Relaxed point defects in Mg2GeSiN4 (Pmn21)

Each is one defect in a periodic cell, named by the atoms that it adds and removes. Nearby atoms may have rearranged, and its site needn't be the most stable one. Unless it was free, the lattice is the bulk crystal's, which may come from another functional.

One interstitial Li atom (Ge8LiMg16N32Si8, atomic moments summing to 0.6 μB), loosely relaxed in r2SCAN:
65
Lattice="6.137 5.7014 -5.0826 6.137 -5.7014 -5.0826 -6.137 5.7014 -5.0826" pbc="T T T"
Mg 4.604 4.741 -12.736
N 4.279 6.683 -12.189
N 3.072 3.54 -12.103
N 6.13 3.658 -11.959
Ge 3.124 3.717 -10.252
Mg 1.533 0.911 -10.178
Mg 4.609 0.941 -10.194
Mg 10.74 0.959 -10.166
Si 6.144 3.752 -10.229
Mg 1.529 6.626 -10.176
Mg 7.66 0.978 -10.148
Mg 4.581 6.644 -10.144
N 1.47 4.58 -9.654
N 4.689 4.63 -9.717
N 6.122 2.152 -9.561
N 0.009 2.134 -9.526
N 0.003 7.839 -9.545
N 3.077 2.043 -9.402
N 9.195 2.044 -9.408
N 3.05 7.733 -9.397
Li 1.502 2.936 -8.583
Mg 4.611 -0.974 -7.657
Mg 7.68 -0.968 -7.682
Si 9.113 1.942 -7.673
Ge 6.155 2.007 -7.694
Ge -0.005 7.7 -7.681
Si 3.068 7.664 -7.668
Mg 1.535 -0.953 -7.638
Ge -0.118 1.7 -7.587
Si 3.219 1.88 -7.64
Mg -1.52 4.673 -7.634
Mg 4.609 4.743 -7.631
Mg 1.525 4.841 -7.434
N 1.821 1.007 -7.166
N 4.644 1.033 -7.176
N 7.676 1.046 -7.198
N -1.597 6.74 -7.204
N 1.601 6.814 -7.151
N 4.531 6.769 -7.184
N 3.08 -2.142 -7.006
N -3.095 3.546 -7.009
N 3.077 3.53 -7.04
N 6.152 -2.047 -6.879
N 0.02 3.52 -6.919
N 6.138 3.666 -6.876
Si -0.003 3.698 -5.181
Ge 3.08 3.681 -5.159
Ge 3.059 -1.996 -5.144
Si 6.102 -1.961 -5.149
Mg 1.549 0.943 -5.121
Mg 4.614 0.94 -5.081
Ge -3.077 3.683 -5.147
Si 6.141 3.74 -5.144
N -4.668 4.61 -4.65
N -1.457 4.605 -4.684
N 1.462 4.623 -4.723
N 4.667 4.621 -4.666
N 1.464 -1.077 -4.644
N 4.661 -1.078 -4.65
N 0.005 2.121 -4.457
N 3.074 2.032 -4.33
Mg 1.533 -0.956 -2.558
Si 3.072 1.929 -2.599
Ge 0.006 1.98 -2.592
N 1.607 1.059 -2.101

One interstitial Li atom (Ge20LiMg40N80Si20, charge +1), relaxed in r2SCAN:
161
Lattice="12.274 0 0 0 -11.4028 -5.0826 6.137 5.7014 -10.1653" pbc="T T T"
Si 9.201 -3.756 -12.759
Ge 6.138 -3.716 -12.756
Ge 12.266 -3.708 -12.754
Si 15.347 -3.747 -12.758
Mg 7.672 -6.665 -12.707
Mg 10.733 -6.664 -12.71
Mg 13.809 -6.66 -12.724
Mg 16.875 -6.662 -12.708
Mg 7.671 -0.972 -12.707
Mg 10.724 -0.996 -12.705
Mg 13.812 -0.98 -12.706
Mg 16.885 -0.99 -12.704
N 7.74 -4.643 -12.268
N 10.666 -4.639 -12.268
N 13.877 -4.635 -12.281
N 16.805 -4.638 -12.267
N 10.611 1.022 -12.219
N 16.844 1.034 -12.234
N 9.197 -2.16 -12.071
N 15.344 -2.152 -12.069
N 6.142 -2.053 -11.942
N 12.272 -2.045 -11.943
Si 6.135 -7.65 -10.215
Ge 9.203 -7.689 -10.211
Ge 15.339 -7.689 -10.217
Si 12.275 -7.649 -10.219
Mg 4.606 -4.743 -10.171
Mg 7.668 -4.743 -10.173
Mg 10.742 -4.743 -10.172
Mg 13.807 -4.742 -10.177
Si 6.138 -1.958 -10.213
Ge 9.204 -1.999 -10.211
Si 12.274 -1.957 -10.212
Ge 15.343 -1.997 -10.207
Mg 13.804 0.949 -10.152
Mg 7.663 0.955 -10.161
Si 6.136 3.745 -10.212
Ge 9.199 3.704 -10.206
Si 12.267 3.742 -10.224
Ge 15.346 3.703 -10.216
Mg 10.722 0.941 -10.116
Mg 16.892 0.944 -10.129
N 13.736 4.646 -9.772
N 4.671 -6.766 -9.725
N 7.598 -6.765 -9.724
N 10.81 -6.766 -9.727
N 13.737 -6.763 -9.729
N 4.675 -1.076 -9.714
N 7.601 -1.07 -9.722
N 10.81 -1.077 -9.717
N 13.738 -1.07 -9.721
N 7.598 4.633 -9.726
N 10.812 4.629 -9.736
N 16.939 4.631 -9.734
N 6.139 -3.556 -9.531
N 12.275 -3.557 -9.536
N 6.139 2.148 -9.527
N 12.271 2.146 -9.545
N 9.204 -3.664 -9.406
N 15.343 -3.664 -9.405
N 9.193 2.041 -9.397
N 15.34 2.04 -9.415
Si 3.066 -9.448 -7.676
Ge 6.121 -9.382 -7.665
Si 9.216 -9.422 -7.667
Ge 12.275 -9.406 -7.673
Si 3.068 -3.752 -7.673
Si 9.21 -3.754 -7.678
Ge 6.137 -3.712 -7.674
Ge 12.279 -3.714 -7.673
Si 9.2 1.949 -7.663
Ge 6.138 1.989 -7.661
Ge 12.273 1.99 -7.67
Si 15.34 1.951 -7.675
Mg 4.592 -6.654 -7.63
Mg 7.675 -6.657 -7.634
Mg 10.748 -6.655 -7.632
Mg 13.811 -6.666 -7.63
Mg 4.593 -0.961 -7.625
Mg 7.674 -0.959 -7.64
Mg 10.754 -0.96 -7.635
Mg 13.813 -0.963 -7.626
N 4.537 -4.629 -7.174
N 7.743 -4.629 -7.178
N 10.669 -4.63 -7.174
N 13.881 -4.638 -7.177
N 4.529 1.063 -7.183
N 7.74 1.055 -7.162
N 10.668 1.061 -7.184
N 13.877 1.063 -7.188
N 3.07 -7.849 -6.993
N 9.216 -7.825 -6.994
N 3.068 -2.152 -6.989
N 9.212 -2.142 -7.005
N 9.203 3.549 -6.993
N 15.339 3.553 -7.005
N 6.131 -7.719 -6.862
N 12.275 -7.742 -6.863
N 6.14 -2.038 -6.86
N 12.278 -2.046 -6.861
N 6.135 3.657 -6.865
N 12.275 3.659 -6.875
Ge 9.269 -1.967 -5.165
Mg 1.531 -10.44 -5.084
Mg 4.601 -10.439 -5.083
Mg 10.743 -10.438 -5.083
Ge 3.066 -7.692 -5.129
Ge 9.214 -7.682 -5.129
Si 12.276 -7.652 -5.13
Si 6.129 -7.643 -5.129
Mg 7.667 -4.783 -5.11
Mg 1.532 -4.749 -5.085
Mg 4.607 -4.742 -5.09
Mg 10.742 -4.744 -5.088
Ge 3.059 -1.996 -5.128
Si 12.288 -1.954 -5.132
Si 6.094 -1.934 -5.145
Mg 4.599 0.973 -5.082
Mg 7.667 0.956 -5.064
Mg 10.745 0.979 -5.083
Mg 13.805 0.96 -5.084
Mg 7.667 -10.4 -5.042
N 1.464 -6.767 -4.635
N 4.669 -6.756 -4.63
N 7.601 -6.771 -4.634
N 10.815 -6.758 -4.632
N 4.659 -1.06 -4.638
N 7.605 -1.095 -4.574
N 10.83 -1.053 -4.638
N 13.741 -1.072 -4.634
N 12.274 -9.253 -4.454
N 6.122 -9.241 -4.45
N 12.277 2.153 -4.457
N 12.268 -3.554 -4.448
N 6.15 -3.545 -4.409
N 6.137 2.151 -4.448
N 3.066 -9.359 -4.325
N 9.217 -9.346 -4.323
N 3.075 -3.665 -4.315
N 9.191 -3.649 -4.299
N 3.064 2.046 -4.328
N 9.201 2.046 -4.318
Li 7.675 -2.702 -3.561
Si 3.04 -3.755 -2.584
Ge 12.291 -3.71 -2.587
Ge 6.034 -3.789 -2.512
Si 9.28 -3.812 -2.539
Mg 1.537 -0.957 -2.534
Mg 4.593 -0.96 -2.539
Mg 10.74 -0.957 -2.539
Mg 7.676 -0.811 -2.354
N 1.595 -4.643 -2.094
N 7.739 -4.637 -2.104
N 1.604 1.066 -2.099
N 4.533 1.068 -2.098
N 7.739 1.146 -2.055
N 10.664 1.069 -2.097
N 3.069 -2.159 -1.908
N 9.182 -2.171 -1.94
N 6.153 -2.07 -1.81
N 12.269 -2.049 -1.782

One interstitial S atom (Ge8Mg16N32SSi8, charge -2), loosely relaxed in r2SCAN:
65
Lattice="6.137 5.7014 -5.0826 6.137 -5.7014 -5.0826 -6.137 5.7014 -5.0826" pbc="T T T"
Mg 4.592 4.744 -12.696
N 3.107 3.49 -12.325
N 4.525 6.775 -12.256
N 6.12 3.661 -11.924
Ge 2.4 3.233 -10.518
Mg 1.461 0.932 -10.154
Mg 4.63 0.98 -10.233
Mg 7.656 0.952 -10.164
Mg 10.701 0.971 -10.151
Si 6.208 3.772 -10.198
Mg 1.577 6.749 -10.154
Mg 4.653 6.85 -10.199
N 5.116 4.936 -9.558
S 3.335 4.971 -9.607
N -0.082 2.147 -9.498
N 6.132 2.168 -9.531
N 0.789 5.077 -9.463
N 0.024 7.933 -9.52
N 3.099 1.827 -9.363
N 9.164 2.002 -9.398
N 3.103 7.886 -9.401
Si 3.088 1.898 -7.655
Ge 0.004 1.995 -7.66
Ge 6.135 1.998 -7.66
Si 9.204 1.959 -7.67
Mg -1.437 4.718 -7.737
Ge 0.034 7.696 -7.684
Si 3.083 7.698 -7.681
Mg 1.508 -0.955 -7.636
Mg 7.675 -0.95 -7.648
Mg 4.565 -0.926 -7.637
Mg 1.569 4.777 -7.642
Mg 4.615 4.774 -7.521
N 1.581 1.045 -7.152
N 7.743 1.085 -7.173
N -1.563 6.733 -7.241
N 4.581 1.063 -7.13
N 1.643 6.823 -7.139
N 4.543 6.83 -7.148
N 3.032 -2.117 -7.028
N 3.079 3.504 -6.975
N -3.032 3.579 -7.011
N 6.078 -1.991 -6.895
N 6.172 3.666 -6.854
N 0.027 3.645 -6.834
Ge 3.027 -2.045 -5.165
Ge -3.043 3.805 -5.15
Si 6.088 -1.902 -5.119
Mg 1.519 0.905 -5.082
Ge 3.091 3.643 -5.124
Si 0.038 3.784 -5.123
Si 6.149 3.785 -5.129
Mg 4.773 0.843 -5.045
N 4.512 -1.15 -4.687
N 1.508 4.642 -4.654
N 4.673 4.653 -4.671
N 1.526 -1.1 -4.643
N -4.676 4.671 -4.646
N -1.418 4.685 -4.65
N 3.128 1.922 -4.432
N 0.068 2.206 -4.432
Si 3.114 1.887 -2.717
Mg 1.552 -0.965 -2.585
Ge 0.012 2.033 -2.58
N 1.619 1.057 -2.132

One interstitial S atom (Ge8Mg16N32SSi8), loosely relaxed in r2SCAN:
65
Lattice="6.137 5.7014 -5.0826 6.137 -5.7014 -5.0826 -6.137 5.7014 -5.0826" pbc="T T T"
Mg 4.689 4.781 -12.717
N 4.344 6.827 -12.303
N 3.089 3.618 -12.087
N 6.174 3.568 -11.974
Mg 7.664 0.982 -10.256
Si 6.157 3.747 -10.252
Mg 1.497 0.993 -10.164
Mg 4.604 0.976 -10.161
Mg 10.699 0.969 -10.24
Ge 3.071 3.732 -10.23
Mg 1.545 6.677 -10.193
Mg 4.675 6.685 -10.227
N 4.685 4.641 -9.773
N 1.462 4.652 -9.755
N -0.078 2.233 -9.647
N 6.152 2.155 -9.587
N 0.008 7.861 -9.568
N 9.176 2.062 -9.451
N 3.098 7.749 -9.454
N 3.045 2.053 -9.391
Mg 1.633 -1.257 -7.779
Ge -0.406 2.27 -7.836
Mg 7.69 -0.904 -7.677
Si 3.286 1.925 -7.676
Si 9.094 1.992 -7.725
Ge 6.225 2.056 -7.733
Mg 1.55 4.704 -7.67
Mg 4.61 4.736 -7.682
Mg -1.606 4.865 -7.68
Ge -0.001 7.642 -7.708
Si 3.106 7.596 -7.722
Mg 4.543 -0.894 -7.628
N 1.63 6.719 -7.259
N 4.757 1.11 -7.242
N 7.721 1.099 -7.195
N 4.575 6.741 -7.241
N -1.62 6.806 -7.161
N -3.08 3.599 -7.059
N 3.144 -2.252 -7.002
N 2.382 0.642 -6.951
S 0.693 0.682 -7.015
N 3.077 3.514 -7.008
N 6.138 -1.957 -6.927
N 6.136 3.701 -6.893
N -0.07 3.797 -6.9
Ge 3.052 -1.972 -5.166
Si 6.118 -1.858 -5.213
Mg 4.589 1.008 -5.184
Ge -3.04 3.711 -5.191
Si 6.137 3.764 -5.166
Ge 3.084 3.739 -5.144
Si -0.01 3.806 -5.142
Mg 1.603 0.953 -4.849
N 4.648 -1.009 -4.684
N -4.648 4.641 -4.721
N 1.476 4.674 -4.697
N 4.688 4.667 -4.662
N 1.464 -1.093 -4.599
N -1.485 4.659 -4.647
N 0.025 2.219 -4.456
N 3.128 2.111 -4.296
Si 3.093 2.022 -2.578
Ge -0.011 2.065 -2.606
Mg 1.516 -0.906 -2.512
N 1.605 1.136 -2.131

One interstitial S atom (Ge8Mg16N32SSi8, charge +2), loosely relaxed in r2SCAN:
65
Lattice="6.137 5.7014 -5.0826 6.137 -5.7014 -5.0826 -6.137 5.7014 -5.0826" pbc="T T T"
Mg 4.576 4.698 -12.729
N 4.537 6.749 -12.464
N 3.057 3.512 -12.053
N 6.091 3.641 -11.903
Mg 1.473 0.942 -10.229
Mg 4.601 0.969 -10.179
Mg 7.676 0.96 -10.226
Ge 2.943 3.556 -10.198
Si 6.206 3.661 -10.18
Mg 1.571 6.649 -10.148
Mg 10.711 0.924 -9.882
N 1.421 4.586 -9.756
N -0.013 2.141 -9.601
N 6.159 2.078 -9.533
N 9.153 2.07 -9.451
N 4.657 4.297 -9.45
N -0.011 7.822 -9.509
N 3.011 1.926 -9.4
N 2.973 7.968 -9.43
S 4.172 5.859 -9.222
Ge 0.068 1.989 -7.751
Mg 4.584 -0.963 -7.658
Si 3.051 1.879 -7.662
Ge 6.141 1.926 -7.67
Si 9.148 1.943 -7.733
Mg -1.534 4.735 -7.653
Mg 1.539 4.734 -7.675
Ge -0.051 7.675 -7.661
Si 2.941 7.732 -7.738
Mg 1.491 -0.97 -7.594
Mg 7.667 -0.97 -7.602
N 4.5 6.643 -7.56
N 1.58 1.026 -7.173
N 4.531 1.042 -7.177
N 7.751 1.036 -7.173
N -1.624 6.739 -7.175
N 1.575 6.77 -7.224
Mg 4.591 4.571 -7.141
N 3.065 -2.15 -6.986
N -3.035 3.525 -6.979
N 2.977 3.468 -6.972
N 6.094 -2.075 -6.899
N -0.026 3.633 -6.867
N 6.231 3.567 -6.832
Mg -1.545 1.907 -5.569
Si 6.091 -1.962 -5.171
Ge 3.066 -1.969 -5.136
Mg 1.485 0.944 -5.094
Mg 4.601 0.945 -5.088
Ge 2.996 3.639 -5.115
Si 6.149 3.692 -5.114
Ge -3.158 3.907 -5.132
Si 0.057 3.875 -5.137
N 4.635 4.592 -4.761
N 4.657 -1.073 -4.655
N -1.463 4.682 -4.67
N 1.454 -1.077 -4.641
N -4.767 4.699 -4.609
N 1.505 4.696 -4.633
N 0.086 2.282 -4.491
N 3.052 2.001 -4.311
Ge 0.06 2.019 -2.684
Mg 1.538 -0.993 -2.572
Si 3.061 1.906 -2.59
N 1.578 1.033 -2.131

One interstitial S atom (Ge8Mg16N32SSi8, charge -1, atomic moments summing to 0.7 μB), loosely relaxed in r2SCAN:
65
Lattice="6.137 5.7014 -5.0826 6.137 -5.7014 -5.0826 -6.137 5.7014 -5.0826" pbc="T T T"
Mg 4.691 4.752 -12.714
N 4.219 6.675 -12.221
N 3.105 3.576 -12.089
N 6.182 3.557 -11.965
Mg 1.521 0.979 -10.162
Mg 4.606 0.968 -10.178
Mg 7.662 0.964 -10.243
Mg 10.722 0.963 -10.236
Ge 3.091 3.725 -10.237
Si 6.165 3.739 -10.246
Mg 1.571 6.685 -10.211
Mg 4.684 6.677 -10.222
N -0.017 2.205 -9.763
N 1.485 4.658 -9.776
N 4.702 4.627 -9.75
N 6.146 2.147 -9.583
N 0.024 7.856 -9.566
N 9.168 2.043 -9.449
N 3.066 2.056 -9.399
N 3.107 7.751 -9.437
Ge -0.604 2.401 -7.925
Mg 1.62 -1.185 -7.722
Mg 7.745 -0.883 -7.651
Si 3.241 1.939 -7.678
Si 9.104 1.972 -7.705
Ge 6.187 2.057 -7.723
Mg 1.563 4.708 -7.685
Mg 4.614 4.749 -7.67
Mg -1.581 4.813 -7.672
Ge 0.017 7.634 -7.706
Si 3.114 7.611 -7.712
Mg 4.564 -0.889 -7.625
N 4.702 1.119 -7.223
N 7.677 1.12 -7.197
N 1.646 6.724 -7.248
N -1.605 6.777 -7.185
N 4.579 6.752 -7.236
S 0.535 0.766 -7.089
N 3.144 -2.228 -7
N 6.166 -1.931 -6.965
N 2.252 0.71 -6.995
N 3.09 3.535 -7.009
N -3.105 3.591 -7.022
N 6.138 3.71 -6.887
N -0.001 3.851 -6.837
Ge 3.074 -1.989 -5.155
Si 6.149 -1.879 -5.25
Mg 4.611 1.003 -5.165
Ge -3.039 3.715 -5.165
Si 6.15 3.766 -5.156
Ge 3.09 3.735 -5.139
Si 0.018 3.817 -5.12
Mg 1.589 0.957 -4.945
N 4.673 -1.014 -4.711
N -4.649 4.637 -4.683
N 4.696 4.653 -4.659
N 1.477 -1.093 -4.615
N -1.481 4.663 -4.622
N 1.513 4.674 -4.642
N 0.036 2.219 -4.442
N 3.125 2.088 -4.312
Si 3.099 1.988 -2.592
Ge 0.016 2.064 -2.594
Mg 1.521 -0.913 -2.533
N 1.624 1.111 -2.131

One interstitial S atom (Ge8Mg16N32SSi8, charge +1, atomic moments summing to 0.7 μB), loosely relaxed in r2SCAN:
65
Lattice="6.137 5.7014 -5.0826 6.137 -5.7014 -5.0826 -6.137 5.7014 -5.0826" pbc="T T T"
Mg 4.642 4.762 -12.726
N 4.376 6.814 -12.3
N 3.073 3.604 -12.087
N 6.154 3.598 -11.978
Mg 10.702 0.962 -10.25
Mg 1.509 0.996 -10.222
Mg 4.611 0.972 -10.174
Mg 7.668 0.977 -10.248
Ge 3.066 3.735 -10.232
Si 6.153 3.747 -10.247
Mg 1.54 6.68 -10.196
Mg 4.63 6.678 -10.199
N 4.68 4.638 -9.77
N 1.464 4.653 -9.757
N -0.059 2.213 -9.652
N 6.151 2.153 -9.592
N 0.013 7.868 -9.564
N 3.045 2.044 -9.402
N 9.191 2.055 -9.447
N 3.08 7.763 -9.446
Ge -0.415 2.281 -7.856
Mg 1.611 -1.284 -7.788
Mg 7.688 -0.914 -7.684
Si 3.312 1.976 -7.701
Ge 6.227 2.044 -7.737
Si 9.104 1.979 -7.721
Mg 1.549 4.727 -7.676
Mg 4.616 4.746 -7.681
Mg -1.602 4.866 -7.68
Si 3.096 7.612 -7.718
Ge 0 7.652 -7.707
Mg 4.582 -0.914 -7.643
N 4.735 1.105 -7.248
N 7.725 1.087 -7.2
N 1.624 6.74 -7.248
N -1.616 6.81 -7.17
N 4.565 6.751 -7.246
N -3.066 3.583 -7.052
N 3.145 -2.222 -7.005
N 3.077 3.535 -7.018
N 6.148 -1.976 -6.928
S 0.731 0.734 -6.915
N 2.343 0.719 -6.924
N 6.129 3.685 -6.893
N -0.061 3.793 -6.914
Ge 3.061 -1.979 -5.16
Si 6.129 -1.867 -5.212
Mg 4.613 1.002 -5.174
Ge -3.041 3.717 -5.189
Ge 3.083 3.744 -5.154
Si -0.009 3.806 -5.16
Si 6.132 3.764 -5.168
N 4.658 -1.021 -4.684
Mg 1.592 0.927 -4.657
N -4.655 4.661 -4.721
N -1.48 4.657 -4.655
N 1.475 4.663 -4.703
N 4.684 4.667 -4.667
N 1.468 -1.106 -4.597
N 0.005 2.208 -4.481
N 3.142 2.11 -4.317
Si 3.104 2.021 -2.592
Ge -0.025 2.059 -2.615
Mg 1.521 -0.948 -2.5
N 1.605 1.114 -2.195

One interstitial O atom (Ge8Mg16N32OSi8, charge -2), relaxed in r2SCAN:
65
Lattice="6.137 5.7014 -5.0826 6.137 -5.7014 -5.0826 -6.137 5.7014 -5.0826" pbc="T T T"
Mg 4.472 4.785 -12.545
N 4.625 6.88 -12.371
N 3.069 3.335 -12.084
N 6.112 3.674 -11.935
O 3.069 5.52 -11.126
Ge 3.069 3.856 -10.251
Mg 1.564 0.996 -10.186
Mg 4.575 0.996 -10.186
Si 6.149 3.74 -10.19
Mg 1.64 6.583 -10.241
Mg 4.498 6.583 -10.241
Mg 7.664 0.931 -10.076
Mg 10.749 0.931 -10.076
N 0.016 2.129 -9.573
N 6.123 2.128 -9.572
N 1.338 4.59 -9.565
N 4.8 4.589 -9.564
N 0.05 7.826 -9.527
N 3.069 2.111 -9.391
N 9.206 2.053 -9.416
N 3.069 7.791 -9.351
Ge 0.051 2.048 -7.703
Si 3.07 1.983 -7.67
Ge 6.087 2.048 -7.703
Si 9.206 1.967 -7.676
Ge 0.008 7.694 -7.658
Mg 1.506 -0.936 -7.617
Mg 4.632 -0.937 -7.618
Mg -1.51 4.697 -7.632
Mg 1.541 4.776 -7.559
Mg 4.597 4.775 -7.558
Si 3.07 7.679 -7.636
Mg 7.804 -0.916 -7.462
N 7.651 1.179 -7.288
N 1.613 1.09 -7.175
N 4.526 1.089 -7.175
N -1.569 6.688 -7.207
N 1.615 6.801 -7.107
N 4.524 6.8 -7.107
N 3.069 -2.105 -7.001
N -3.068 3.567 -6.97
N 6.164 -2.028 -6.854
N 3.069 3.567 -6.94
N 0.026 3.683 -6.818
N 6.112 3.682 -6.818
Ge 3.069 -1.995 -5.142
Si 6.126 -1.961 -5.109
Mg 1.487 0.935 -5.084
Mg 4.652 0.936 -5.083
Ge -3.068 3.722 -5.1
Si 0.002 3.742 -5.088
Ge 3.069 3.664 -5.066
Si 6.136 3.742 -5.088
N 1.49 -1.091 -4.64
N 4.647 -1.091 -4.641
N 1.478 4.596 -4.558
N 4.659 4.595 -4.558
N -4.677 4.659 -4.621
N -1.46 4.659 -4.622
N -0.048 2.125 -4.446
N 3.069 1.952 -4.348
Si 3.07 1.822 -2.613
Ge -0.007 1.992 -2.577
Mg 1.512 -1.004 -2.549
N 1.571 0.987 -2.125

One interstitial O atom (Ge8Mg16N32OSi8, charge -1, atomic moments summing to 0.8 μB), loosely relaxed in r2SCAN:
65
Lattice="6.137 5.7014 -5.0826 6.137 -5.7014 -5.0826 -6.137 5.7014 -5.0826" pbc="T T T"
Mg 4.49 4.775 -12.587
N 4.601 6.856 -12.357
N 3.069 3.355 -12.086
N 6.11 3.669 -11.932
O 3.067 5.519 -11.092
Mg 1.556 0.984 -10.182
Mg 4.583 0.984 -10.183
Si 6.16 3.739 -10.191
Ge 3.074 3.808 -10.241
Mg 1.623 6.623 -10.21
Mg 4.514 6.618 -10.206
Mg 7.666 0.934 -10.092
Mg 10.747 0.934 -10.092
N 6.125 2.135 -9.554
N 1.361 4.589 -9.597
N 4.781 4.589 -9.593
N 0.014 2.137 -9.549
N 0.038 7.83 -9.528
N 3.069 2.09 -9.391
N 9.206 2.055 -9.413
N 3.069 7.797 -9.348
Ge 0.049 2.035 -7.681
Si 3.069 1.972 -7.665
Ge 6.087 2.038 -7.685
Si 9.202 1.979 -7.677
Ge 0.006 7.69 -7.662
Mg 1.511 -0.94 -7.621
Mg 4.629 -0.939 -7.621
Mg -1.515 4.704 -7.624
Mg 1.542 4.775 -7.561
Mg 4.597 4.774 -7.56
Si 3.07 7.682 -7.633
Mg 7.786 -0.924 -7.505
N 7.667 1.158 -7.275
N 1.611 1.082 -7.173
N 4.527 1.082 -7.173
N -1.573 6.7 -7.204
N 1.613 6.798 -7.119
N 4.527 6.798 -7.118
N 3.07 -2.107 -6.991
N -3.068 3.568 -6.967
N 3.069 3.563 -6.954
N 6.168 -2.033 -6.85
N 0.024 3.677 -6.825
N 6.114 3.677 -6.824
Ge 3.07 -1.989 -5.135
Si 6.116 -1.961 -5.11
Mg 1.498 0.938 -5.083
Mg 4.641 0.939 -5.083
Ge -3.068 3.73 -5.097
Si 0.004 3.746 -5.092
Ge 3.069 3.67 -5.081
Si 6.134 3.745 -5.091
N 1.486 -1.087 -4.635
N 4.654 -1.086 -4.635
N 1.48 4.602 -4.573
N 4.657 4.602 -4.572
N -4.68 4.656 -4.623
N -1.457 4.656 -4.624
N -0.038 2.128 -4.447
N 3.069 1.966 -4.346
Si 3.07 1.829 -2.616
Ge -0.003 1.988 -2.58
Mg 1.515 -0.997 -2.542
N 1.576 0.999 -2.121

One interstitial O atom (Ge20Mg40N80OSi20), relaxed in r2SCAN:
161
Lattice="12.274 0 0 0 -11.4028 -5.0826 6.137 5.7014 -10.1653" pbc="T T T"
Si 15.347 -3.799 -12.751
Si 9.198 -3.749 -12.753
Mg 7.674 -6.66 -12.695
Mg 10.733 -6.674 -12.704
Mg 13.813 -6.685 -12.714
Mg 16.883 -6.678 -12.706
Ge 12.267 -3.75 -12.747
Ge 6.13 -3.708 -12.75
Mg 13.827 -1.075 -12.692
Mg 10.761 -0.957 -12.679
Mg 7.66 -0.95 -12.698
Mg 16.825 -0.937 -12.676
N 10.65 -4.657 -12.263
N 13.875 -4.679 -12.265
N 16.819 -4.668 -12.267
N 7.736 -4.633 -12.258
N 15.358 -2.229 -12.058
N 9.201 -2.148 -12.076
O 13.074 0.748 -12.116
N 14.603 0.714 -12.064
N 6.122 -2.041 -11.95
N 12.264 -2.105 -11.931
Si 6.138 -7.655 -10.206
Ge 9.204 -7.695 -10.204
Si 12.273 -7.652 -10.207
Ge 15.343 -7.687 -10.2
Mg 4.604 -4.745 -10.167
Mg 7.661 -4.74 -10.165
Mg 10.729 -4.75 -10.163
Mg 13.802 -4.749 -10.162
Ge 9.197 -1.995 -10.213
Si 12.27 -1.979 -10.203
Ge 15.33 -2.007 -10.21
Si 6.126 -1.949 -10.22
Mg 7.661 0.964 -10.165
Mg 10.748 0.952 -10.166
Mg 16.865 0.967 -10.202
Ge 9.2 3.712 -10.21
Si 12.273 3.738 -10.201
Ge 15.354 3.702 -10.203
Si 6.146 3.759 -10.212
Mg 13.833 0.917 -10.138
N 4.677 -6.768 -9.711
N 7.601 -6.766 -9.713
N 10.807 -6.771 -9.713
N 13.736 -6.77 -9.71
N 4.661 -1.062 -9.733
N 7.593 -1.064 -9.727
N 10.805 -1.075 -9.731
N 13.724 -1.106 -9.694
N 7.607 4.641 -9.707
N 10.813 4.629 -9.723
N 13.739 4.623 -9.74
N 16.952 4.637 -9.722
N 12.26 -3.579 -9.523
N 6.131 -3.55 -9.531
N 12.286 2.14 -9.533
N 6.133 2.157 -9.535
N 9.196 -3.662 -9.399
N 15.342 -3.674 -9.398
N 9.207 2.044 -9.407
N 15.352 2.053 -9.381
Si 9.203 -9.453 -7.667
Si 3.068 -9.435 -7.66
Ge 6.145 -9.409 -7.66
Ge 12.273 -9.399 -7.661
Si 3.065 -3.751 -7.671
Si 9.202 -3.75 -7.665
Ge 6.133 -3.711 -7.668
Ge 12.269 -3.714 -7.663
Ge 6.138 1.99 -7.67
Si 9.204 1.95 -7.673
Ge 12.276 1.987 -7.667
Si 15.35 1.954 -7.658
Mg 4.604 -6.663 -7.62
Mg 7.673 -6.661 -7.613
Mg 10.731 -6.661 -7.614
Mg 13.807 -6.657 -7.616
Mg 4.597 -0.953 -7.64
Mg 7.671 -0.961 -7.632
Mg 10.734 -0.96 -7.637
Mg 13.81 -0.966 -7.621
N 4.531 -4.637 -7.177
N 7.737 -4.632 -7.163
N 10.662 -4.635 -7.166
N 13.877 -4.634 -7.174
N 4.537 1.066 -7.166
N 7.743 1.06 -7.181
N 10.669 1.063 -7.182
N 13.882 1.064 -7.177
N 9.2 -7.855 -6.982
N 3.069 -7.837 -6.982
N 3.073 -2.147 -6.994
N 9.202 -2.146 -6.992
N 9.203 3.547 -6.986
N 15.346 3.552 -6.979
N 6.138 -7.744 -6.852
N 12.27 -7.734 -6.854
N 6.132 -2.039 -6.865
N 12.267 -2.035 -6.871
N 6.142 3.653 -6.855
N 12.273 3.654 -6.859
Mg 7.668 -10.45 -5.083
Mg 1.529 -10.436 -5.07
Mg 4.602 -10.441 -5.071
Mg 10.745 -10.443 -5.078
Ge 3.067 -7.686 -5.114
Si 6.136 -7.657 -5.117
Ge 9.205 -7.701 -5.114
Si 12.267 -7.647 -5.118
Mg 4.582 -4.753 -5.103
Mg 7.675 -4.751 -5.064
Mg 1.532 -4.741 -5.093
Mg 10.762 -4.747 -5.072
Ge 3.066 -1.979 -5.134
Ge 9.213 -1.985 -5.131
Si 6.133 -1.939 -5.139
Si 12.28 -1.935 -5.143
Mg 4.607 0.968 -5.077
Mg 7.668 0.96 -5.08
Mg 10.743 0.966 -5.083
Mg 13.809 0.978 -5.082
N 1.459 -6.76 -4.63
N 4.676 -6.765 -4.621
N 7.599 -6.773 -4.618
N 10.8 -6.769 -4.621
N 4.677 -1.062 -4.622
N 7.6 -1.074 -4.638
N 10.813 -1.059 -4.636
N 13.742 -1.045 -4.647
N 6.122 -3.555 -4.452
N 12.295 -3.53 -4.474
N 6.137 -9.262 -4.447
N 12.271 -9.25 -4.449
N 6.14 2.148 -4.441
N 12.273 2.152 -4.445
N 3.067 -9.356 -4.32
N 9.203 -9.377 -4.321
N 9.215 -3.655 -4.313
N 3.059 -3.643 -4.329
N 3.072 2.048 -4.311
N 9.204 2.039 -4.318
Si 2.996 -3.726 -2.596
Si 9.418 -3.736 -2.602
Ge 12.355 -3.658 -2.609
Ge 5.856 -3.632 -2.634
Mg 7.689 -0.986 -2.545
Mg 1.541 -0.918 -2.548
Mg 4.59 -0.918 -2.525
Mg 10.751 -0.938 -2.536
N 1.596 -4.62 -2.094
N 4.385 -4.626 -2.088
N 10.858 -4.6 -2.123
N 1.606 1.086 -2.084
N 4.532 1.082 -2.084
N 7.743 1.051 -2.096
N 10.671 1.075 -2.091
N 9.229 -2.163 -1.91
N 3.059 -2.123 -1.919
N 6.134 -2.047 -1.783
N 12.298 -1.999 -1.783
